Computed properties of Sr2AlPbBi4 (Pmma)

Sr2AlPbBi4 was built from SrInBi2 (P4/mmm; itself a constructed crystal) by making a 2 + 2 superlattice of In and Al (110) planes, then replacing In by Pb.

The geometry is from r2SCAN (our DFT code, 500 eV cutoff) under symmetry constraints. Single-point runs followed with the hybrid HSE06 (our DFT code). Values from PBEsol (our DFT code) and the machine-learned potential MACE-MPA-0 follow a separate relaxation.

Computing times, on virtual CPUs of a shared AMD EPYC server
Method | k-points | One run
r2SCAN (our DFT code) | 6×4×2 | 90 s on 2 CPUs
r2SCAN (VASP) | 6×4×2 | not given
PBEsol (our DFT code) | 6×4×2 | 94 s on 1 CPU
TM (VASP) | 6×4×2 | not given
HSE06 (our DFT code) | 6×4×2 | 1.9 min on 6 CPUs
MACE-MPA-0 | n/a | under 1 s on 1 CPU
One run is the wall time to compute the 16-atom cell from scratch, at fixed geometry with those k-points, plus any analysis of its bands, orbitals and charges, which differs between methods.

HSE06 tends to make a metal's bands too wide and its moments too large, so a GGA is often nearer to measurement. The density of states is a broadened average over interpolated bands, and can be 20% or more from the value at the Fermi level itself.

The crystal is orthorhombic (Pmma). Its primitive cell in POSCAR format:
Sr2AlPbBi4
1.0
4.7273 0 0
0 7.2142 0
0 0 14.4526
Sr Al Pb Bi
4 2 2 8
Direct
0 0 0.0041
0 0 0.4962
0 0.5 0.2459
0 0.5 0.7538
0 0.5 0.001
0 0 0.249
0 0.5 0.4979
0 0 0.7521
0.5 0.25 0.125
0.5 0.25 0.625
0.5 0.7583 0.3633
0.5 0.7417 0.8867
0.5 0.75 0.125
0.5 0.75 0.625
0.5 0.2417 0.3633
0.5 0.2583 0.8867

Property | Method and value
Formation energy (eV/atom) | r2SCAN gives −0.396, PBEsol gives −0.404, MACE-MPA-0 gives −0.367
Volume per atom (Å³) | r2SCAN gives 30.81, PBEsol gives 29.54, MACE-MPA-0 gives 31.56
Density of states within 0.4 eV of E_F (states/eV per atom) | r2SCAN gives 0.46, HSE06 gives 0.41, PBEsol gives 0.48

It has no band gap in r2SCAN. It has none in HSE06 either.

At 0 K, MACE-MPA-0 finds it unstable, with imaginary vibration at the zone centre (down to 73i cm⁻¹).